Relaxed crystal structures

HgO (P3121), relaxed in HSE06:
{"group": "P3_121", "cell": {"a": 3.749, "c": 8.944}, "sites": [["Hg", "3a", 0.7925, 0, "1/3"], ["O", "3b", 0.4121, 0, "5/6"]]}

HgCdO2 (P4122), relaxed in HSE06:
{"group": "P4_122", "cell": {"a": 3.644, "c": 22.331}, "sites": [["Hg", "4a", 0, 0.1746, 0], ["Cd", "4c", 0.3294, 0.3294, 0.375], ["O", "8d", 0.3325, 0.1731, 0.0706]]}

Hg26O25(O3) (C2), relaxed in HSE06:
{"group": "C2", "cell": {"a": 19.785, "b": 11.278, "c": 10.801, "beta": 124.25}, "sites": [["O", "2a", 0, 0.8984, 0], ["Hg", "2a", 0, 0.2608, 0], ["Hg", "2a", 0, 0.5989, 0], ["Hg", "4c", 0.1697, 0.0866, 0.0068], ["Hg", "4c", 0.1728, 0.424, 0.0143], ["Hg", "4c", 0.1704, 0.7507, 0.0072], ["O", "4c", 0.9816, 0.9682, 0.0844], ["O", "4c", 0.9891, 0.2597, 0.172], ["O", "4c", 0.9853, 0.5979, 0.1676], ["O", "4c", 0.1693, 0.0917, 0.19], ["O", "4c", 0.1667, 0.4187, 0.192], ["O", "4c", 0.1706, 0.7375, 0.1911], ["O", "4c", 0.8287, 0.0806, 0.176], ["O", "4c", 0.8212, 0.4267, 0.164], ["O", "4c", 0.8253, 0.7595, 0.1724], ["Hg", "4c", 0.0789, 0.0377, 0.2811], ["Hg", "4c", 0.0764, 0.3624, 0.3358], ["Hg", "4c", 0.0723, 0.6999, 0.3311], ["Hg", "4c", 0.2551, 0.1989, 0.347], ["Hg", "4c", 0.2529, 0.5217, 0.3594], ["Hg", "4c", 0.2514, 0.8537, 0.3414], ["Hg", "4c", 0.9146, 0.1861, 0.3368], ["Hg", "4c", 0.9114, 0.5233, 0.332], ["Hg", "4c", 0.9125, 0.8619, 0.3364], ["O", "2b", 0, 0.2909, 0.5], ["O", "2b", 0, 0.6218, 0.5], ["O", "2b", 0, 0.9632, 0.5], ["O", "4c", 0.1623, 0.1234, 0.4717], ["O", "4c", 0.1641, 0.4634, 0.5011], ["O", "4c", 0.1574, 0.8044, 0.4928]]}

Hg36O35(O3) (C2), relaxed in HSE06:
{"group": "C2", "cell": {"a": 19.075, "b": 11.434, "c": 13.239, "beta": 109.17}, "sites": [["O", "2a", 0, 0.2096, 0], ["O", "4c", -0.0003, 0.1379, 0.9149], ["O", "2a", 0, 0.5054, 0], ["O", "2a", 0, 0.8287, 0], ["O", "2b", 0, 0.1615, 0.5], ["O", "2b", 0, 0.5017, 0.5], ["O", "2b", 0, 0.8296, 0.5], ["O", "4c", 0.0091, 0.3344, 0.2762], ["O", "4c", 0.0013, 0.664, 0.2545], ["O", "4c", -0.0011, 0.987, 0.2612], ["Hg", "4c", 0.0924, 0.0397, 0.9562], ["Hg", "4c", 0.0866, 0.4073, 0.996], ["Hg", "4c", 0.0842, 0.7269, 0.9952], ["Hg", "4c", 0.0778, 0.2322, 0.7322], ["Hg", "4c", 0.0816, 0.5617, 0.7369], ["Hg", "4c", 0.0836, 0.884, 0.7301], ["Hg", "4c", 0.0836, 0.0603, 0.4925], ["Hg", "4c", 0.0836, 0.3991, 0.4928], ["Hg", "4c", 0.0811, 0.7269, 0.485], ["Hg", "4c", 0.0926, 0.2347, 0.2634], ["Hg", "4c", 0.085, 0.5643, 0.2443], ["Hg", "4c", 0.0837, 0.8956, 0.2447], ["O", "4c", 0.1795, 0.9361, 0.9831], ["O", "4c", 0.1678, 0.3009, 0.9875], ["O", "4c", 0.1677, 0.625, 0.9884], ["O", "4c", 0.1637, 0.1298, 0.736], ["O", "4c", 0.1652, 0.4609, 0.729], ["O", "4c", 0.1694, 0.7853, 0.7284], ["O", "4c", 0.167, 0.9581, 0.4858], ["O", "4c", 0.1679, 0.2967, 0.4878], ["O", "4c", 0.1627, 0.6234, 0.474], ["O", "4c", 0.173, 0.1326, 0.246], ["O", "4c", 0.1686, 0.4653, 0.2334], ["O", "4c", 0.1685, 0.8016, 0.2309], ["Hg", "4c", 0.2564, 0.9519, 0.1275], ["Hg", "4c", 0.2489, 0.293, 0.1294], ["Hg", "4c", 0.2519, 0.6307, 0.1264], ["Hg", "4c", 0.2556, 0.1273, 0.3846], ["Hg", "4c", 0.2507, 0.4616, 0.3741], ["Hg", "4c", 0.2503, 0.7995, 0.3719]]}

HgO (Pnma), relaxed in HSE06:
{"group": "Pnma", "cell": {"a": 6.627, "b": 5.902, "c": 3.688}, "sites": [["Hg", "4c", 0.1156, 0.25, 0.2443], ["O", "4c", 0.3633, 0.25, 0.5553]]}

Hg34Cd2O35(O3) (C2), relaxed in HSE06:
{"group": "C2", "cell": {"a": 19.155, "b": 11.326, "c": 13.131, "beta": 110.75}, "sites": [["O", "2a", 0, 0.2096, 0], ["O", "4c", -0.0069, 0.1368, 0.9113], ["O", "2a", 0, 0.4958, 0], ["O", "2a", 0, 0.8226, 0], ["O", "2b", 0, 0.1459, 0.5], ["O", "2b", 0, 0.4875, 0.5], ["O", "2b", 0, 0.8119, 0.5], ["O", "4c", 0.008, 0.3263, 0.2736], ["O", "4c", -0.0019, 0.6479, 0.2494], ["O", "4c", 0.005, 0.9761, 0.2631], ["Hg", "4c", 0.0854, 0.0333, 0.9512], ["Hg", "4c", 0.0865, 0.3995, 0.991], ["Hg", "4c", 0.0833, 0.7191, 0.994], ["Hg", "4c", 0.0771, 0.224, 0.7309], ["Hg", "4c", 0.085, 0.55, 0.7353], ["Hg", "4c", 0.0783, 0.8736, 0.7291], ["Hg", "4c", 0.0842, 0.0432, 0.496], ["Hg", "4c", 0.0795, 0.3809, 0.4833], ["Hg", "4c", 0.0804, 0.7083, 0.4833], ["Cd", "4c", 0.0974, 0.2277, 0.2616], ["Hg", "4c", 0.0767, 0.5343, 0.2424], ["Hg", "4c", 0.0907, 0.883, 0.2496], ["O", "4c", 0.1729, 0.9277, 0.9829], ["O", "4c", 0.1677, 0.2927, 0.9811], ["O", "4c", 0.1666, 0.6159, 0.9875], ["O", "4c", 0.1618, 0.1189, 0.7313], ["O", "4c", 0.1684, 0.4522, 0.7217], ["O", "4c", 0.1657, 0.7766, 0.7295], ["O", "4c", 0.1665, 0.9382, 0.4894], ["O", "4c", 0.1607, 0.2726, 0.4716], ["O", "4c", 0.1603, 0.6027, 0.4692], ["O", "4c", 0.17, 0.0981, 0.2467], ["O", "4c", 0.1541, 0.4145, 0.2374], ["O", "4c", 0.1736, 0.7815, 0.2375], ["Hg", "4c", 0.2496, 0.9441, 0.1328], ["Hg", "4c", 0.2517, 0.2842, 0.1248], ["Hg", "4c", 0.2529, 0.6215, 0.1277], ["Hg", "4c", 0.2559, 0.0982, 0.3854], ["Hg", "4c", 0.2461, 0.4296, 0.3722], ["Hg", "4c", 0.2556, 0.7737, 0.383]]}

Hg36O35(O3) (P1), relaxed in HSE06:
{"group": "P1", "cell": {"a": 9.883, "b": 12.861, "c": 11.762, "alpha": 107.94, "beta": 95.15, "gamma": 102.8}, "sites": [["O", "1a", 0.9664, 0.0068, 0.0336], ["O", "1a", 0.059, 0.0977, 1.0156], ["O", "1a", 0.9891, 0.907, 0.9595], ["O", "1a", 0.784, 0.1513, 0.2248], ["O", "1a", 0.577, 0.2408, 0.4597], ["O", "1a", 0.3429, 0.3527, 0.6587], ["O", "1a", 0.1367, 0.4758, 0.8849], ["O", "1a", 0.8988, 0.5703, 0.0981], ["O", "1a", 0.684, 0.6857, 0.3336], ["O", "1a", 0.4453, 0.7997, 0.5419], ["O", "1a", 0.2344, 0.9046, 0.7724], ["O", "1a", 0.4485, 0.0754, 0.1044], ["O", "1a", 0.1978, 0.1851, 0.3057], ["O", "1a", 0.9958, 0.3039, 0.5321], ["O", "1a", 0.7583, 0.4048, 0.7426], ["O", "1a", 0.5478, 0.5119, 0.9782], ["O", "1a", 0.3147, 0.6195, 0.1893], ["O", "1a", 0.0985, 0.7307, 0.4205], ["O", "1a", 0.8639, 0.8546, 0.6095], ["O", "1a", 0.6497, 0.9784, 0.8706], ["O", "1a", 0.249, 0.3178, 0.0362], ["O", "1a", 0.0283, 0.41, 0.265], ["O", "1a", 0.7949, 0.5028, 0.4762], ["O", "1a", 0.5901, 0.6431, 0.7149], ["O", "1a", 0.3596, 0.7483, 0.9312], ["O", "1a", 0.1255, 0.8237, 0.1713], ["O", "1a", 0.9118, 0.9663, 0.3757], ["O", "1a", 0.6836, 0.0625, 0.602], ["O", "1a", 0.4661, 0.1935, 0.8227], ["O", "1a", 0.8319, 0.2661, 0.9454], ["O", "1a", 0.6153, 0.3719, 0.1734], ["O", "1a", 0.387, 0.4809, 0.3916], ["O", "1a", 0.1764, 0.5886, 0.6163], ["O", "1a", 0.9431, 0.6753, 0.8265], ["O", "1a", 0.7132, 0.7871, 0.0739], ["O", "1a", 0.4979, 0.9162, 0.2851], ["O", "1a", 0.2777, 0.0427, 0.5059], ["O", "1a", 0.0548, 0.1525, 0.7254], ["Hg", "1a", 0.926, 0.884, 0.7839], ["Hg", "1a", 0.7132, 0.0661, 0.0473], ["Hg", "1a", 0.5167, 0.158, 0.2821], ["Hg", "1a", 0.2737, 0.2669, 0.4817], ["Hg", "1a", 0.071, 0.3877, 0.7084], ["Hg", "1a", 0.8305, 0.4866, 0.9206], ["Hg", "1a", 0.6184, 0.5999, 0.1554], ["Hg", "1a", 0.3808, 0.7102, 0.3651], ["Hg", "1a", 0.1731, 0.8172, 0.596], ["Hg", "1a", 0.2566, 0.0903, 0.0647], ["Hg", "1a", 0.9913, 0.1716, 0.272], ["Hg", "1a", 0.7867, 0.2752, 0.4991], ["Hg", "1a", 0.5502, 0.3783, 0.7028], ["Hg", "1a", 0.3422, 0.4948, 0.9345], ["Hg", "1a", 0.1072, 0.5983, 0.1451], ["Hg", "1a", 0.8912, 0.7109, 0.3804], ["Hg", "1a", 0.6543, 0.8293, 0.5785], ["Hg", "1a", 0.4419, 0.9408, 0.8229], ["Hg", "1a", 0.0407, 0.2938, -0.0118], ["Hg", "1a", 0.8218, 0.3902, 0.2176], ["Hg", "1a", 0.5914, 0.4927, 0.4314], ["Hg", "1a", 0.3835, 0.6146, 0.6629], ["Hg", "1a", 0.1517, 0.7116, 0.8775], ["Hg", "1a", 0.9193, 0.8038, 0.1224], ["Hg", "1a", 0.7051, 0.9393, 0.3278], ["Hg", "1a", 0.4811, 0.0533, 0.5525], ["Hg", "1a", 0.26, 0.1713, 0.7723], ["Hg", "1a", 0.3139, 0.3991, 0.2144], ["Hg", "1a", 0.1016, 0.4987, 0.4407], ["Hg", "1a", 0.8672, 0.5856, 0.6528], ["Hg", "1a", 0.6497, 0.7149, 0.8948], ["Hg", "1a", 0.4245, 0.8315, 0.1086], ["Hg", "1a", 0.1995, 0.934, 0.338], ["Hg", "1a", 0.981, 0.0571, 0.5517], ["Hg", "1a", 0.7569, 0.162, 0.7747], ["Hg", "1a", 0.5406, 0.2855, -0.0026]]}

Hg35CdO35(O3) (P1), relaxed in HSE06:
{"group": "P1", "cell": {"a": 9.918, "b": 12.454, "c": 11.846, "alpha": 106.04, "beta": 96.11, "gamma": 102.99}, "sites": [["O", "1a", 0.9664, 0.0068, 0.0336], ["O", "1a", 0.0213, 0.1124, 1.1233], ["O", "1a", 1.0825, 0.9871, 0.9764], ["O", "1a", 0.7858, 0.1685, 0.2901], ["O", "1a", 0.5946, 0.2729, 0.5149], ["O", "1a", 0.3631, 0.3791, 0.7132], ["O", "1a", 0.1566, 0.5027, 0.9374], ["O", "1a", 0.9216, 0.6007, 0.1477], ["O", "1a", 0.7103, 0.7097, 0.3742], ["O", "1a", 0.4696, 0.8148, 0.5813], ["O", "1a", 0.2566, 0.9184, 0.7984], ["O", "1a", 0.4515, 0.1058, 0.1678], ["O", "1a", 0.2078, 0.2115, 0.3675], ["O", "1a", 1.0101, 0.3201, 0.5941], ["O", "1a", 0.7773, 0.4285, 0.7995], ["O", "1a", 0.5663, 0.5399, 1.0251], ["O", "1a", 0.3314, 0.6321, 0.234], ["O", "1a", 0.1276, 0.7595, 0.4478], ["O", "1a", 0.8856, 0.8563, 0.6362], ["O", "1a", 0.6635, 1.0083, 0.938], ["O", "1a", 0.2643, 0.2995, 0.1095], ["O", "1a", 0.0429, 0.4356, 0.3152], ["O", "1a", 0.8252, 0.5323, 0.5339], ["O", "1a", 0.6086, 0.6817, 0.7653], ["O", "1a", 0.3756, 0.7857, 0.9843], ["O", "1a", 0.1619, 0.921, 0.2115], ["O", "1a", 0.9277, 1.0019, 0.4216], ["O", "1a", 0.7107, 0.0863, 0.6646], ["O", "1a", 0.4813, 0.2148, 0.8781], ["O", "1a", 0.8635, 0.2938, 1.0005], ["O", "1a", 0.6289, 0.3907, 0.2243], ["O", "1a", 0.4169, 0.5077, 0.4449], ["O", "1a", 0.1919, 0.6042, 0.6622], ["O", "1a", 0.9597, 0.7112, 0.8792], ["O", "1a", 0.742, 0.8154, 0.1193], ["O", "1a", 0.5092, 0.9307, 0.3366], ["O", "1a", 0.3018, 0.0534, 0.5643], ["O", "1a", 0.0671, 0.1487, 0.7741], ["Hg", "1a", 0.9869, 0.9245, 0.8039], ["Hg", "1a", 0.7183, 0.0886, 0.1133], ["Hg", "1a", 0.5316, 0.1896, 0.3389], ["Hg", "1a", 0.2925, 0.2953, 0.5396], ["Hg", "1a", 0.0878, 0.4117, 0.7652], ["Hg", "1a", 0.851, 0.513, 0.9739], ["Hg", "1a", 0.6413, 0.6269, 0.199], ["Hg", "1a", 0.4029, 0.7255, 0.4067], ["Hg", "1a", 0.2049, 0.8394, 0.6223], ["Cd", "1a", 0.2413, 0.1101, 0.1586], ["Hg", "1a", 0.9957, 0.1918, 0.3387], ["Hg", "1a", 0.8023, 0.2997, 0.5579], ["Hg", "1a", 0.5697, 0.4024, 0.7589], ["Hg", "1a", 0.3621, 0.5244, 0.9839], ["Hg", "1a", 0.1259, 0.6153, 0.1926], ["Hg", "1a", 0.9187, 0.7366, 0.4152], ["Hg", "1a", 0.6778, 0.838, 0.6171], ["Hg", "1a", 0.4595, 0.9638, 0.8724], ["Hg", "1a", 0.0636, 0.2972, 0.0524], ["Hg", "1a", 0.8356, 0.4121, 0.2677], ["Hg", "1a", 0.6214, 0.52, 0.4863], ["Hg", "1a", 0.4006, 0.6417, 0.7115], ["Hg", "1a", 0.168, 0.7485, 0.9306], ["Hg", "1a", 0.9515, 0.8607, 0.1664], ["Hg", "1a", 0.7182, 0.9639, 0.3768], ["Hg", "1a", 0.5074, 0.0717, 0.6119], ["Hg", "1a", 0.2748, 0.1822, 0.8238], ["Hg", "1a", 0.3394, 0.4087, 0.2757], ["Hg", "1a", 0.1165, 0.5192, 0.489], ["Hg", "1a", 0.891, 0.6194, 0.7077], ["Hg", "1a", 0.6748, 0.7506, 0.9422], ["Hg", "1a", 0.4387, 0.8633, 0.16], ["Hg", "1a", 0.2307, 0.9814, 0.3885], ["Hg", "1a", 0.996, 0.0778, 0.5979], ["Hg", "1a", 0.7841, 0.1859, 0.8348], ["Hg", "1a", 0.5503, 0.3004, 0.0523]]}

Hg35CdO35(O3) (P1), relaxed in HSE06:
{"group": "P1", "cell": {"a": 9.826, "b": 12.935, "c": 11.646, "alpha": 107.03, "beta": 94.64, "gamma": 103.68}, "sites": [["O", "1a", 0.9664, 0.0068, 0.0336], ["O", "1a", 0.0715, 0.09, 1.0105], ["O", "1a", 0.9603, 0.904, 0.947], ["O", "1a", 0.7968, 0.153, 0.2347], ["O", "1a", 0.6009, 0.2591, 0.4749], ["O", "1a", 0.354, 0.3427, 0.6695], ["O", "1a", 0.161, 0.487, 0.8993], ["O", "1a", 0.9222, 0.575, 0.1127], ["O", "1a", 0.7016, 0.6934, 0.3438], ["O", "1a", 0.4819, 0.8038, 0.559], ["O", "1a", 0.2334, 0.9084, 0.7739], ["O", "1a", 0.461, 0.08, 0.1252], ["O", "1a", 0.2161, 0.1961, 0.3117], ["O", "1a", 1.0212, 0.3147, 0.548], ["O", "1a", 0.7766, 0.4126, 0.7554], ["O", "1a", 0.5704, 0.5138, 0.9902], ["O", "1a", 0.3411, 0.6307, 0.2048], ["O", "1a", 0.1201, 0.7309, 0.4196], ["O", "1a", 0.904, 0.8612, 0.6131], ["O", "1a", 0.6533, 1.0012, 0.8776], ["O", "1a", 0.2705, 0.3254, 0.052], ["O", "1a", 0.0497, 0.421, 0.2783], ["O", "1a", 0.8231, 0.5337, 0.4915], ["O", "1a", 0.619, 0.6664, 0.7251], ["O", "1a", 0.3791, 0.7797, 0.9376], ["O", "1a", 0.16, 0.8485, 0.1713], ["O", "1a", 0.9385, 0.993, 0.375], ["O", "1a", 0.7197, 0.0878, 0.6106], ["O", "1a", 0.4973, 0.221, 0.8333], ["O", "1a", 0.8511, 0.2679, 0.9633], ["O", "1a", 0.6309, 0.3703, 0.1919], ["O", "1a", 0.4036, 0.4756, 0.4105], ["O", "1a", 0.1994, 0.5978, 0.6302], ["O", "1a", 0.9571, 0.6679, 0.8495], ["O", "1a", 0.738, 0.7886, 0.0868], ["O", "1a", 0.5162, 0.9121, 0.2969], ["O", "1a", 0.3009, 0.0278, 0.5211], ["O", "1a", 0.0753, 0.1116, 0.7377], ["Cd", "1a", 1.0164, 0.9528, 0.7923], ["Hg", "1a", 0.723, 0.0784, 0.0556], ["Hg", "1a", 0.5363, 0.1724, 0.299], ["Hg", "1a", 0.2888, 0.2714, 0.4899], ["Hg", "1a", 0.0963, 0.4033, 0.7225], ["Hg", "1a", 0.852, 0.4958, 0.9336], ["Hg", "1a", 0.6393, 0.6084, 0.1658], ["Hg", "1a", 0.4138, 0.7201, 0.3807], ["Hg", "1a", 0.1868, 0.818, 0.5955], ["Hg", "1a", 0.2667, 0.0877, 0.0791], ["Hg", "1a", 1.0058, 0.1745, 0.2793], ["Hg", "1a", 0.8108, 0.2869, 0.5156], ["Hg", "1a", 0.5657, 0.3786, 0.715], ["Hg", "1a", 0.3656, 0.5009, 0.9474], ["Hg", "1a", 0.1317, 0.6053, 0.1607], ["Hg", "1a", 0.9098, 0.7132, 0.3876], ["Hg", "1a", 0.6944, 0.8328, 0.593], ["Hg", "1a", 0.4442, 0.952, 0.8325], ["Hg", "1a", 0.0611, 0.3001, 0.0073], ["Hg", "1a", 0.8409, 0.3973, 0.2338], ["Hg", "1a", 0.6135, 0.5048, 0.4488], ["Hg", "1a", 0.4099, 0.6327, 0.6755], ["Hg", "1a", 0.1678, 0.7245, 0.8933], ["Hg", "1a", 0.9489, 0.8165, 0.1283], ["Hg", "1a", 0.7273, 0.949, 0.3324], ["Hg", "1a", 0.5105, 0.056, 0.5631], ["Hg", "1a", 0.2874, 0.1726, 0.7813], ["Hg", "1a", 0.3344, 0.4012, 0.2317], ["Hg", "1a", 0.1245, 0.5091, 0.4542], ["Hg", "1a", 0.887, 0.6017, 0.6714], ["Hg", "1a", 0.6809, 0.7311, 0.9056], ["Hg", "1a", 0.4441, 0.8441, 0.1176], ["Hg", "1a", 0.229, 0.9384, 0.3457], ["Hg", "1a", 1.0011, 0.0497, 0.5556], ["Hg", "1a", 0.7807, 0.1747, 0.7881], ["Hg", "1a", 0.5631, 0.2987, 0.0126]]}
